Relaxed structures from a DFT study of these cases:
- MoO2Cl2 adsorbed on a full inhibitor layer of butanethiol (bound by BuSH → C4H9S* + ½ H2; 6.1 per nm²) on bare Cu(111)
- the reaction [C4H9S]* + MoO2Cl2 → Cl* + [C4H9S]MoO2Cl at a full inhibitor layer of butanethiol (bound by BuSH → C4H9S* + ½ H2; 6.1 per nm²) on bare Cu(111)
- MoO2Cl2 adsorbed on a full inhibitor layer of butanethiol (bound by BuSH → C4H9S* + ½ H2; 6.1 per nm²), less one molecule per cell, on bare Cu(111)
- the reaction MoO2Cl2 → MoO2Cl* + Cl* at a full inhibitor layer of butanethiol (bound by BuSH → C4H9S* + ½ H2; 6.1 per nm²), less one molecule per cell, on bare Cu(111)
- the reaction [C4H9S]* + MoO2Cl2 → Cl* + [C4H9S]MoO2Cl at a full inhibitor layer of butanethiol (bound by BuSH → C4H9S* + ½ H2; 6.1 per nm²), less one molecule per cell, on bare Cu(111)

They can include metastable forms and reference structures, such as a clean host or a free molecule. Learned potentials proposed many of the starting structures, and made any amorphous part.

A slab (C32Cl2Cu108H72MoO2S8), relaxed in r2SCAN+rVV10 with the first 54 atoms held:
225
Lattice="13.0813 0 0 -6.5407 11.3288 0 0 0 27.5" pbc="T T F"
Cu 2.907 0 6
Cu 7.267 0 6
Cu 11.628 0 6
Cu 0.727 1.259 6
Cu 5.087 1.259 6
Cu 9.448 1.259 6
Cu -1.454 2.518 6
Cu 2.907 2.518 6
Cu 7.267 2.518 6
Cu 0.727 3.776 6
Cu 5.087 3.776 6
Cu 9.448 3.776 6
Cu -1.454 5.035 6
Cu 2.907 5.035 6
Cu 7.267 5.035 6
Cu -3.634 6.294 6
Cu 0.727 6.294 6
Cu 5.087 6.294 6
Cu -1.454 7.553 6
Cu 2.907 7.553 6
Cu 7.267 7.553 6
Cu -3.634 8.811 6
Cu 0.727 8.811 6
Cu 5.087 8.811 6
Cu -5.814 10.07 6
Cu -1.453 10.07 6
Cu 2.907 10.07 6
Cu 1.454 0 8.055
Cu 5.814 0 8.055
Cu 10.174 0 8.055
Cu -0.727 1.259 8.055
Cu 3.634 1.259 8.055
Cu 7.994 1.259 8.055
Cu 1.454 2.518 8.055
Cu 5.814 2.518 8.055
Cu 10.174 2.518 8.055
Cu -0.727 3.776 8.055
Cu 3.634 3.776 8.055
Cu 7.994 3.776 8.055
Cu -2.907 5.035 8.055
Cu 1.454 5.035 8.055
Cu 5.814 5.035 8.055
Cu -0.727 6.294 8.055
Cu 3.634 6.294 8.055
Cu 7.994 6.294 8.055
Cu -2.907 7.553 8.055
Cu 1.454 7.553 8.055
Cu 5.814 7.553 8.055
Cu -5.087 8.811 8.055
Cu -0.727 8.811 8.055
Cu 3.634 8.811 8.055
Cu -2.907 10.07 8.055
Cu 1.454 10.07 8.055
Cu 5.814 10.07 8.055
Cu 6.53 1.235 10.112
Cu 10.869 1.229 10.118
Cu 2.177 1.26 10.118
Cu -0.015 2.521 10.072
Cu 4.357 2.528 10.116
Cu 8.723 2.505 10.096
Cu 10.896 3.749 10.094
Cu 2.177 3.755 10.102
Cu 6.527 3.755 10.09
Cu 4.358 5.029 10.09
Cu 8.728 5.023 10.092
Cu -2.18 6.289 10.099
Cu 2.161 6.292 10.101
Cu 6.53 6.305 10.098
Cu 0.009 7.515 10.121
Cu 4.361 7.525 10.113
Cu 8.721 7.535 10.095
Cu -2.191 8.798 10.135
Cu 2.169 8.814 10.145
Cu 6.545 8.811 10.108
Cu -4.363 10.069 10.088
Cu -0.008 10.052 10.091
Cu 4.35 10.059 10.099
Cu -2.181 11.316 10.091
Cu 2.183 11.296 10.112
Cu 6.53 11.324 10.132
Cu -0.019 5.025 10.16
Cu 0.725 1.294 12.13
Cu 5.119 1.284 12.14
Cu 11.546 2.444 12.103
Cu 7.252 2.601 12.113
Cu 2.914 5.031 12.091
Cu 7.293 5.047 12.06
Cu -3.639 6.347 12.144
Cu -1.449 7.482 12.148
Cu 2.899 7.526 12.099
Cu -3.64 8.812 12.141
Cu 5.113 8.798 12.096
Cu -1.469 10.147 12.142
Cu 0.74 11.247 12.118
Cu -3.653 11.283 12.114
Cu 9.388 1.241 12.182
Cu 2.93 2.593 12.2
Cu 9.437 3.731 12.151
Cu 0.77 3.77 12.155
Cu 5.128 3.792 12.18
Cu -1.504 4.996 12.165
Cu 5.113 6.286 12.191
Cu 7.254 7.495 12.154
Cu 0.717 8.782 12.16
Cu 2.931 10.018 12.236
Cu -5.814 10.141 12.164
Cu 5.105 11.29 12.196
Cu 0.719 6.228 12.263
S 3.634 1.182 13.857
S 7.756 1.411 13.885
S -0.187 2.598 13.854
S 7.916 8.798 13.893
S -0.825 8.87 13.874
S 9.951 5.116 13.95
S 4.91 5.016 14.119
S 4.061 10.867 14.121
O 0.815 5.885 14.232
Cl 3.133 7.77 14.282
Mo 2.407 5.298 14.725
H 0.319 0.451 14.825
H 7.099 5.566 14.969
H -1.095 4.643 15.15
H 5.21 8.929 15.063
C 0.375 1.474 15.198
H 9.722 1.996 15.157
H -1.472 6.365 15.163
H -3.396 7.839 15.203
H -3.352 9.611 15.239
H 0.897 9.856 15.233
H 5.371 0.452 15.324
H 1.418 1.737 15.349
H 5.191 2.217 15.324
O 2.288 3.701 15.265
C -1.894 5.368 15.307
C -4.001 8.738 15.334
C 4.651 1.27 15.397
C 8.652 2.098 15.35
H 8.4 3.161 15.376
C 6.105 5.545 15.427
H 0.85 8.087 15.375
C 0.244 8.991 15.38
C 4.95 9.917 15.438
H 5.877 10.451 15.633
H 5.813 6.572 15.665
H 11.638 1.264 16.323
H 8.503 0.313 16.515
C -0.449 1.704 16.452
H 6.546 3.706 16.459
H 3.159 9.336 16.483
H 3.194 0.287 16.643
C 8.225 1.368 16.605
H -0.597 2.78 16.591
C -4.78 8.732 16.635
C -0.585 9.085 16.642
H -1.193 9.995 16.636
C 3.802 1.2 16.651
H 7.136 1.396 16.697
H 3.112 2.046 16.656
H 10.089 4.202 16.73
C 6.031 4.652 16.656
C -2.548 5.199 16.662
H 7.638 7.861 16.663
H -1.289 8.247 16.673
H -5.429 9.611 16.664
C 4.113 9.826 16.702
H -3.373 5.914 16.769
H 4.984 4.41 16.859
Cl 2.908 6.118 16.911
H 3.882 10.834 17.066
H 5.09 8.055 17.393
H 0.52 0.094 17.514
C 0.239 1.139 17.692
H 9.943 1.99 17.746
H -0.742 4.651 17.702
H -1.065 6.362 17.719
H 1.177 1.68 17.843
C -1.55 5.384 17.803
H 7.7 5.475 17.76
H -3.221 7.854 17.834
H 0.937 8.152 17.829
C 4.844 9.045 17.789
H -3.209 9.601 17.824
H 0.997 9.901 17.847
H 5.36 0.403 17.917
C 4.656 1.242 17.916
C 8.854 1.97 17.858
H 5.266 2.151 17.904
H 8.541 3.016 17.946
C 6.621 5.327 17.893
C -3.875 8.732 17.863
C 0.31 9.049 17.879
H 6.18 6.325 17.985
H 5.795 9.538 18.016
H 11.554 0.633 18.85
C -0.617 1.231 18.946
H 3.09 8.376 18.866
H 8.827 0.174 19.071
C 8.48 1.208 19.121
H -0.917 2.265 19.14
H 6.772 3.545 19.136
C 4.034 8.887 19.067
H 3.184 0.324 19.224
C 3.817 1.215 19.186
H 3.162 2.089 19.237
C 6.35 4.551 19.175
C -2.213 5.242 19.167
H 7.753 7.887 19.235
C -4.656 8.746 19.169
C -0.467 9.063 19.189
H 7.395 1.18 19.259
H 10.409 4.255 19.277
H 5.274 4.454 19.341
H -3.005 5.985 19.3
H -1.125 8.193 19.266
H -5.267 9.649 19.254
H -1.093 9.955 19.276
H 3.806 9.858 19.515
H -0.076 0.872 19.824
H 4.579 8.301 19.81
H 8.919 1.665 20.01
H 6.78 5.055 20.043
H -1.495 5.37 19.979
H -3.985 8.717 20.031
H 0.209 9.046 20.045
H 4.446 1.218 20.079

A slab (C32Cl2Cu108H72MoO2S8), relaxed in r2SCAN+rVV10 with the first 54 atoms held:
225
Lattice="13.0813 0 0 -6.5407 11.3288 0 0 0 27.5" pbc="T T F"
Cu 2.907 0 6
Cu 7.267 0 6
Cu 11.628 0 6
Cu 0.727 1.259 6
Cu 5.087 1.259 6
Cu 9.448 1.259 6
Cu -1.454 2.518 6
Cu 2.907 2.518 6
Cu 7.267 2.518 6
Cu 0.727 3.776 6
Cu 5.087 3.776 6
Cu 9.448 3.776 6
Cu -1.454 5.035 6
Cu 2.907 5.035 6
Cu 7.267 5.035 6
Cu -3.634 6.294 6
Cu 0.727 6.294 6
Cu 5.087 6.294 6
Cu -1.454 7.553 6
Cu 2.907 7.553 6
Cu 7.267 7.553 6
Cu -3.634 8.811 6
Cu 0.727 8.811 6
Cu 5.087 8.811 6
Cu -5.814 10.07 6
Cu -1.453 10.07 6
Cu 2.907 10.07 6
Cu 1.454 0 8.055
Cu 5.814 0 8.055
Cu 10.174 0 8.055
Cu -0.727 1.259 8.055
Cu 3.634 1.259 8.055
Cu 7.994 1.259 8.055
Cu 1.454 2.518 8.055
Cu 5.814 2.518 8.055
Cu 10.174 2.518 8.055
Cu -0.727 3.776 8.055
Cu 3.634 3.776 8.055
Cu 7.994 3.776 8.055
Cu -2.907 5.035 8.055
Cu 1.454 5.035 8.055
Cu 5.814 5.035 8.055
Cu -0.727 6.294 8.055
Cu 3.634 6.294 8.055
Cu 7.994 6.294 8.055
Cu -2.907 7.553 8.055
Cu 1.454 7.553 8.055
Cu 5.814 7.553 8.055
Cu -5.087 8.811 8.055
Cu -0.727 8.811 8.055
Cu 3.634 8.811 8.055
Cu -2.907 10.07 8.055
Cu 1.454 10.07 8.055
Cu 5.814 10.07 8.055
Cu 6.541 1.242 10.117
Cu 10.874 1.232 10.108
Cu 2.19 1.26 10.102
Cu -0.012 2.523 10.085
Cu 4.353 2.534 10.125
Cu 8.717 2.517 10.107
Cu 2.17 3.741 10.122
Cu 10.879 3.74 10.094
Cu 6.521 3.75 10.12
Cu -0.009 5.008 10.122
Cu 4.357 5.027 10.088
Cu 8.712 5.019 10.088
Cu -2.197 6.283 10.079
Cu 2.167 6.288 10.096
Cu 6.526 6.306 10.102
Cu 0.009 7.515 10.111
Cu 4.352 7.543 10.139
Cu 8.719 7.525 10.102
Cu -2.188 8.801 10.11
Cu 2.157 8.799 10.122
Cu 6.535 8.807 10.117
Cu 0 10.049 10.112
Cu -4.361 10.057 10.079
Cu 4.356 10.07 10.082
Cu -6.527 11.322 10.093
Cu -2.169 11.317 10.085
Cu 2.175 11.302 10.092
Cu 11.698 0.039 12.129
Cu 9.415 1.237 12.147
Cu 0.771 1.284 12.102
Cu 5.143 1.298 12.123
Cu 11.538 2.493 12.118
Cu -1.496 4.992 12.089
Cu 2.906 5.015 12.079
Cu 7.266 5.053 12.068
Cu -1.474 7.451 12.092
Cu 2.88 7.524 12.139
Cu -3.616 8.797 12.127
Cu 2.883 10.025 12.125
Cu -5.79 10.138 12.144
Cu -1.476 10.145 12.143
Cu -3.65 11.294 12.077
Cu 0.741 11.257 12.137
Cu 7.266 2.593 12.17
Cu 0.737 3.757 12.217
Cu 5.127 3.82 12.219
Cu 9.438 3.762 12.195
Cu 0.694 6.223 12.193
Cu -3.636 6.301 12.17
Cu 5.089 6.334 12.18
Cu 7.251 7.51 12.158
Cu 0.702 8.768 12.203
Cu 5.09 8.853 12.152
Cu 2.939 2.574 12.251
S -0.926 8.837 13.843
S 3.759 1.148 13.871
S 7.886 1.311 13.914
S -0.19 2.253 13.883
S -5.094 8.837 13.882
S 4.299 10.288 13.891
O 0.586 5.37 14.041
S 9.412 5.071 14.053
S 4.751 5.174 14.123
Cl 2.311 7.727 14.327
Mo 2.237 5.07 14.653
H 6.852 6.009 14.921
H -1.608 5.966 14.969
H 4.667 8.229 15.046
O 2.27 3.455 15.137
H -1.65 4.204 15.071
H 12.716 0.235 15.157
H 1.277 0.928 15.218
H 9.927 1.079 15.175
C -2.238 5.112 15.224
H -3.266 9.678 15.183
H 0.737 9.857 15.235
C 0.21 1.149 15.306
C 9.011 1.649 15.349
H 9.233 2.718 15.291
H -3.368 7.906 15.25
C -3.942 8.832 15.331
C 4.879 9.263 15.306
H 5.598 1.142 15.388
C 4.62 1.625 15.434
H 4.764 2.703 15.366
C 5.919 5.763 15.434
H 5.96 9.401 15.364
C -0.274 9.499 15.439
H -0.911 10.355 15.678
H 5.474 6.683 15.811
H 6.754 3.951 16.235
H 0.324 7.609 16.26
C -0.303 8.461 16.54
H 3.101 9.498 16.476
H 3.504 0.195 16.596
H 8.078 0.2 16.628
C -0.126 1.843 16.61
H -1.189 2.114 16.61
C 6.127 4.786 16.571
C -2.772 5.207 16.641
C -4.708 8.926 16.634
C 4.177 9.671 16.584
C 3.834 1.238 16.67
C 8.337 1.264 16.653
H 2.935 1.856 16.724
H 0.44 2.778 16.67
H -1.324 8.085 16.663
H 7.642 8.112 16.685
H -5.278 9.862 16.653
H 4.314 10.746 16.742
H 7.393 1.81 16.754
H 9.567 4.418 16.806
H -3.314 6.151 16.758
H 5.16 4.376 16.878
Cl 2.731 5.852 16.857
H -0.935 5.894 17.529
H 7.717 5.932 17.462
H -1.141 4.163 17.57
H 4.51 7.832 17.627
C -1.675 5.107 17.696
H 1.214 9.423 17.706
H 12.68 0.056 17.789
H 1.233 0.685 17.808
C 0.18 0.984 17.833
H 10.165 1.025 17.769
C 6.764 5.489 17.768
H -3.219 7.938 17.837
C 4.711 8.895 17.784
H 5.799 9.01 17.832
H -3.062 9.679 17.809
H 5.519 0.732 17.913
C 4.667 1.421 17.937
C 9.205 1.538 17.878
H 5.093 2.428 17.94
H 9.443 2.606 17.928
C -3.797 8.867 17.858
C 0.192 9.058 17.854
H 6.117 6.32 18.067
H -0.413 9.938 18.104
H 7.631 3.726 18.677
H 0.777 7.194 18.789
C 6.987 4.564 18.953
C 0.166 8.072 19.012
C -0.113 1.717 19.136
C -2.228 5.194 19.113
H 3.016 9.174 19.106
C 4.095 9.338 19.103
H 8.344 0.013 19.152
H 3.424 0.206 19.242
C 8.532 1.089 19.169
C 3.859 1.209 19.209
H 11.915 2.003 19.198
H 0.479 2.633 19.206
H -0.853 7.731 19.213
H 7.803 8.109 19.246
C -4.58 8.946 19.163
H -5.163 9.869 19.217
H 7.571 1.589 19.308
H 3.037 1.927 19.27
H 6.041 4.152 19.313
H 10.166 4.369 19.318
H -2.783 6.123 19.269
H 4.273 10.402 19.287
H 7.463 5.086 19.786
H -1.429 5.154 19.856
H 0.55 8.527 19.928
H 4.516 8.78 19.943
H 0.119 1.099 20.006
H 9.153 1.305 20.041
H -3.916 8.917 20.029
H 4.478 1.332 20.1

A slab (C32Cu108H72S8), relaxed in r2SCAN+rVV10 with the first 54 atoms held:
220
Lattice="13.0813 0 0 -6.5407 11.3288 0 0 0 27.5" pbc="T T F"
Cu 2.907 0 6
Cu 7.267 0 6
Cu 11.628 0 6
Cu 0.727 1.259 6
Cu 5.087 1.259 6
Cu 9.448 1.259 6
Cu -1.454 2.518 6
Cu 2.907 2.518 6
Cu 7.267 2.518 6
Cu 0.727 3.776 6
Cu 5.087 3.776 6
Cu 9.448 3.776 6
Cu -1.454 5.035 6
Cu 2.907 5.035 6
Cu 7.267 5.035 6
Cu -3.634 6.294 6
Cu 0.727 6.294 6
Cu 5.087 6.294 6
Cu -1.454 7.553 6
Cu 2.907 7.553 6
Cu 7.267 7.553 6
Cu -3.634 8.811 6
Cu 0.727 8.811 6
Cu 5.087 8.811 6
Cu -5.814 10.07 6
Cu -1.453 10.07 6
Cu 2.907 10.07 6
Cu 1.454 0 8.055
Cu 5.814 0 8.055
Cu 10.174 0 8.055
Cu -0.727 1.259 8.055
Cu 3.634 1.259 8.055
Cu 7.994 1.259 8.055
Cu 1.454 2.518 8.055
Cu 5.814 2.518 8.055
Cu 10.174 2.518 8.055
Cu -0.727 3.776 8.055
Cu 3.634 3.776 8.055
Cu 7.994 3.776 8.055
Cu -2.907 5.035 8.055
Cu 1.454 5.035 8.055
Cu 5.814 5.035 8.055
Cu -0.727 6.294 8.055
Cu 3.634 6.294 8.055
Cu 7.994 6.294 8.055
Cu -2.907 7.553 8.055
Cu 1.454 7.553 8.055
Cu 5.814 7.553 8.055
Cu -5.087 8.811 8.055
Cu -0.727 8.811 8.055
Cu 3.634 8.811 8.055
Cu -2.907 10.07 8.055
Cu 1.454 10.07 8.055
Cu 5.814 10.07 8.055
Cu 6.539 1.243 10.138
Cu 10.879 1.24 10.135
Cu 2.186 1.26 10.114
Cu -0.011 2.522 10.084
Cu 4.363 2.527 10.127
Cu 8.716 2.512 10.101
Cu 6.525 3.748 10.118
Cu 10.894 3.741 10.11
Cu 2.183 3.751 10.125
Cu -0.028 5.01 10.125
Cu 4.362 5.024 10.099
Cu 8.72 5.02 10.108
Cu -2.193 6.279 10.08
Cu 2.179 6.287 10.068
Cu 6.529 6.304 10.1
Cu -0.014 7.544 10.08
Cu 4.374 7.544 10.11
Cu 8.72 7.532 10.095
Cu -2.195 8.807 10.118
Cu 2.155 8.805 10.104
Cu 6.537 8.815 10.123
Cu -4.362 10.07 10.082
Cu -0.005 10.062 10.12
Cu 4.352 10.071 10.08
Cu -6.534 11.325 10.114
Cu -2.167 11.312 10.106
Cu 2.177 11.301 10.103
Cu 0.749 1.293 12.12
Cu 2.879 5.075 12.106
Cu 7.275 5.052 12.077
Cu 0.726 6.274 12.098
Cu -1.479 7.487 12.088
Cu 2.887 7.517 12.083
Cu -3.64 8.813 12.122
Cu 5.087 8.828 12.145
Cu 2.869 9.993 12.144
Cu -3.626 11.302 12.102
Cu 5.112 11.317 12.149
Cu 9.426 1.226 12.152
Cu 5.127 1.272 12.152
Cu 11.585 2.464 12.166
Cu 2.922 2.601 12.206
Cu 7.27 2.597 12.179
Cu 9.458 3.737 12.163
Cu 0.755 3.822 12.183
Cu 5.11 3.816 12.223
Cu -1.458 5.015 12.156
Cu -3.643 6.329 12.157
Cu 5.074 6.343 12.187
Cu 7.257 7.511 12.15
Cu 0.757 8.754 12.173
Cu -1.457 10.078 12.184
Cu -5.792 10.153 12.158
Cu 0.737 11.268 12.159
S 3.688 1.275 13.901
S 7.934 1.364 13.944
S -0.063 2.426 13.921
S -0.672 8.823 13.905
S 7.962 8.851 13.903
S 4.213 10.093 13.944
S 10.071 5.11 13.967
S 4.887 5.149 14.084
H 7.264 5.205 14.663
H 4.196 7.889 14.95
H -1.147 6.223 15.037
H 12.63 0.381 15.127
H 10.029 1.101 15.12
H -1.012 4.454 15.143
H -3.299 9.846 15.12
H 1.26 0.866 15.189
H 9.391 2.758 15.246
C 6.344 5.518 15.165
H -3.246 8.072 15.193
C 0.23 1.22 15.295
C 9.135 1.698 15.321
H 4.792 2.845 15.299
C -1.691 5.301 15.259
H 6.376 6.606 15.259
H 5.689 8.788 15.292
C -3.896 8.945 15.289
C 4.598 8.857 15.261
H 0.768 10.166 15.277
H 5.56 1.254 15.405
C 4.603 1.778 15.423
C -0.184 9.669 15.473
H -0.942 10.434 15.661
H 6.458 3.789 16.428
H 0.667 7.934 16.413
C 6.203 4.85 16.523
H 8.227 0.281 16.647
H 3.437 0.448 16.646
C -0.011 1.905 16.625
H -1.033 2.302 16.645
C -2.337 5.325 16.631
C -0.111 8.679 16.619
C -4.628 8.974 16.616
H 2.941 9.274 16.569
C 4.036 9.314 16.594
H -5.292 9.846 16.646
C 8.512 1.337 16.657
C 3.804 1.481 16.677
H 2.916 2.123 16.703
H 0.656 2.772 16.711
H 10.057 4.476 16.718
H -2.959 6.223 16.723
H -1.057 8.131 16.678
H 7.811 8.091 16.686
H 7.585 1.904 16.8
H 5.155 4.889 16.848
H 4.304 10.364 16.758
H 8.105 5.591 17.195
C 7.087 5.498 17.583
H 4.299 7.422 17.592
H 12.638 0.102 17.726
H 10.391 1.057 17.665
H -0.737 4.362 17.693
H -0.63 6.106 17.686
C 4.572 8.473 17.748
H 5.667 8.513 17.726
H -3.03 9.878 17.747
H 1.232 0.607 17.806
C 0.204 0.983 17.821
C 9.449 1.589 17.834
C -1.333 5.274 17.777
H 6.73 6.517 17.761
H -3.026 8.13 17.779
C -3.686 9.003 17.816
H 5.511 1.033 17.903
C 4.632 1.686 17.943
H 9.706 2.654 17.874
H 1.132 9.874 17.901
H 5.018 2.71 17.963
C 0.162 9.371 17.952
H -0.581 10.162 18.104
H 7.504 3.719 18.744
C 7.104 4.725 18.893
H 0.857 7.606 19.011
C -0.068 1.684 19.146
C -2.02 5.314 19.136
C 0.138 8.42 19.14
C -4.439 9.014 19.14
C 4.079 8.954 19.105
H 8.693 0.069 19.182
H 3.457 0.39 19.232
C 8.85 1.149 19.164
C 3.839 1.414 19.214
H -1.102 2.033 19.2
H -2.628 6.217 19.245
H 8.025 8.117 19.242
H 2.99 8.901 19.171
H -5.102 9.88 19.208
H 7.881 1.623 19.339
H 2.981 2.086 19.288
H 0.576 2.559 19.262
H 10.393 4.458 19.262
H 6.096 4.622 19.304
H -0.85 7.969 19.261
H 4.37 9.995 19.276
H 7.723 5.22 19.645
H 4.491 8.355 19.918
H 0.11 1.023 19.997
H 9.502 1.402 20.003
H -1.297 5.297 19.954
H -3.756 9.048 19.992
H 4.451 1.557 20.107
H 0.384 8.938 20.069

A slab (C32Cl2Cu108H72MoO2S8), relaxed in r2SCAN+rVV10 with the first 54 atoms held:
225
Lattice="13.0813 0 0 -6.5407 11.3288 0 0 0 27.5" pbc="T T F"
Cu 2.907 0 6
Cu 7.267 0 6
Cu 11.628 0 6
Cu 0.727 1.259 6
Cu 5.087 1.259 6
Cu 9.448 1.259 6
Cu -1.454 2.518 6
Cu 2.907 2.518 6
Cu 7.267 2.518 6
Cu 0.727 3.776 6
Cu 5.087 3.776 6
Cu 9.448 3.776 6
Cu -1.454 5.035 6
Cu 2.907 5.035 6
Cu 7.267 5.035 6
Cu -3.634 6.294 6
Cu 0.727 6.294 6
Cu 5.087 6.294 6
Cu -1.454 7.553 6
Cu 2.907 7.553 6
Cu 7.267 7.553 6
Cu -3.634 8.811 6
Cu 0.727 8.811 6
Cu 5.087 8.811 6
Cu -5.814 10.07 6
Cu -1.453 10.07 6
Cu 2.907 10.07 6
Cu 1.454 0 8.055
Cu 5.814 0 8.055
Cu 10.174 0 8.055
Cu -0.727 1.259 8.055
Cu 3.634 1.259 8.055
Cu 7.994 1.259 8.055
Cu 1.454 2.518 8.055
Cu 5.814 2.518 8.055
Cu 10.174 2.518 8.055
Cu -0.727 3.776 8.055
Cu 3.634 3.776 8.055
Cu 7.994 3.776 8.055
Cu -2.907 5.035 8.055
Cu 1.454 5.035 8.055
Cu 5.814 5.035 8.055
Cu -0.727 6.294 8.055
Cu 3.634 6.294 8.055
Cu 7.994 6.294 8.055
Cu -2.907 7.553 8.055
Cu 1.454 7.553 8.055
Cu 5.814 7.553 8.055
Cu -5.087 8.811 8.055
Cu -0.727 8.811 8.055
Cu 3.634 8.811 8.055
Cu -2.907 10.07 8.055
Cu 1.454 10.07 8.055
Cu 5.814 10.07 8.055
Cu 6.522 1.241 10.121
Cu 10.909 1.241 10.11
Cu 2.17 1.27 10.141
Cu -0.005 2.525 10.089
Cu 4.348 2.516 10.124
Cu 8.726 2.482 10.083
Cu 2.172 3.747 10.103
Cu 6.541 3.739 10.087
Cu 10.901 3.761 10.098
Cu -0.015 5.033 10.106
Cu 4.383 5.016 10.072
Cu 8.708 5.016 10.099
Cu -2.196 6.284 10.085
Cu 2.165 6.312 10.095
Cu 6.54 6.274 10.147
Cu -0.013 7.545 10.113
Cu 4.345 7.514 10.122
Cu 8.723 7.531 10.101
Cu -2.209 8.81 10.112
Cu 6.56 8.801 10.09
Cu -4.359 10.09 10.108
Cu -0.012 10.06 10.114
Cu 4.356 10.065 10.108
Cu -2.187 11.312 10.127
Cu 2.165 11.288 10.084
Cu 6.544 11.317 10.104
Cu 2.176 8.791 10.164
Cu 2.904 5.075 11.991
Cu 9.494 1.19 12.106
Cu 0.703 1.308 12.146
Cu 7.334 2.455 12.138
Cu -1.457 2.563 12.143
Cu 9.438 3.667 12.098
Cu 0.712 3.794 12.133
Cu 5.112 3.796 12.122
Cu -1.446 5.044 12.132
Cu 0.71 6.313 12.131
Cu -1.544 7.507 12.094
Cu -3.686 8.834 12.148
Cu 5.118 8.785 12.054
Cu 0.686 11.32 12.144
Cu 2.834 0.047 12.176
Cu 5.111 1.288 12.162
Cu 7.274 4.976 12.164
Cu 5.106 6.311 12.224
Cu 9.4 6.306 12.15
Cu 7.256 7.474 12.164
Cu 0.748 8.814 12.173
Cu 2.96 10.011 12.184
Cu -5.82 10.122 12.151
Cu -1.506 10.09 12.179
Cu 5.102 11.238 12.172
Cu 2.899 2.529 12.271
Cu 2.923 7.54 12.319
O 3.261 4.051 13.701
S 10.154 5.02 13.829
S 8.631 0.135 13.909
S 12.324 1.251 13.902
S 6.581 3.61 13.939
S -0.765 8.755 13.851
S 7.824 8.807 13.925
S 3.984 0.73 14.02
Cl 0.629 5.231 14.225
O 4.994 6.175 14.375
Mo 3.351 5.688 14.488
S 2.653 8.077 14.546
H 5.001 8.655 14.563
H 8.656 2.307 14.948
H 7.154 5.67 15.076
H -3.262 8.126 15.106
H 1.131 0.479 15.185
C 4.174 8.868 15.245
H 3.962 9.941 15.2
C 8.989 1.324 15.278
H -1.617 6.341 15.309
C -4.027 8.876 15.305
H -3.559 9.863 15.251
C 0.331 1.193 15.399
H 10.078 1.335 15.366
H 2.855 2.399 15.385
H 4.607 2.594 15.371
H 8.287 4.355 15.448
C 7.232 4.617 15.354
H 0.49 10.058 15.373
C 3.8 1.867 15.47
H 0.759 2.193 15.503
C -2.408 5.613 15.491
C -0.45 9.517 15.498
H -1.256 10.239 15.639
H -1.146 3.928 15.898
H -3.28 6.118 15.916
H 7.223 0.959 16.442
C -1.937 4.494 16.397
H 0.421 7.783 16.422
H 5.533 11.187 16.418
H 5.398 4.478 16.474
C 12.596 0.802 16.617
C 8.311 0.878 16.558
H 10.321 3.798 16.589
C 6.467 4.306 16.624
H 7.795 7.689 16.567
C -0.378 8.506 16.621
C -4.754 8.644 16.615
Cl 2.762 5.344 16.743
H 4.751 7.351 16.657
H -1.312 7.941 16.671
C 4.53 8.422 16.652
H 7.555 9.412 16.729
H 1.984 11.146 16.725
H 3.119 0.315 16.791
H 4.857 0.566 16.817
C 3.895 1.089 16.767
H 11.823 1.558 16.787
H 6.581 3.243 16.867
H 5.471 8.922 16.916
H 2.522 8.327 17.395
H -0.566 5.726 17.489
H 8.589 2.739 17.618
H 6.715 6.211 17.57
C -1.418 5.076 17.709
H -3.111 7.842 17.748
C 3.488 8.731 17.714
H -5.412 11.227 17.72
C 8.768 1.67 17.779
C 6.94 5.163 17.795
C -3.835 8.659 17.831
H -3.248 9.584 17.838
H 3.365 9.819 17.792
C 0.358 0.659 17.88
H 9.851 1.555 17.894
H 2.833 2.571 17.92
H 8.033 5.097 17.891
H 0.787 9.769 17.913
C 3.754 1.984 17.996
H 4.566 2.717 18.002
C -0.141 9.195 17.964
H 0.895 1.592 18.07
H -0.939 9.924 18.145
H -2.194 5.712 18.153
H -0.198 3.393 18.294
C -0.997 4.011 18.708
H 6.979 1.309 18.949
H 5.517 10.68 18.922
H -1.835 3.356 18.962
H 5.186 4.847 19.021
H 3.886 7.056 19.015
H 0.719 7.47 18.958
C 12.594 0.289 19.091
C 8.064 1.217 19.051
C 6.273 4.776 19.108
C 3.862 8.146 19.068
C -0.069 8.21 19.123
C -4.605 8.524 19.138
H 7.913 7.587 19.166
H -1.011 7.668 19.238
H 8.286 0.168 19.269
H 2.931 0.479 19.327
H 11.85 1.062 19.298
C 3.767 1.183 19.291
H -5.322 9.34 19.258
H 4.688 0.602 19.386
H 6.519 3.747 19.385
H 4.852 8.484 19.388
H -0.626 4.456 19.633
H 3.146 8.429 19.843
H 8.371 1.81 19.915
H 6.588 5.428 19.925
H 0.124 0.17 19.988
H -3.935 8.538 20
H 0.139 8.72 20.066
H 3.693 1.833 20.165
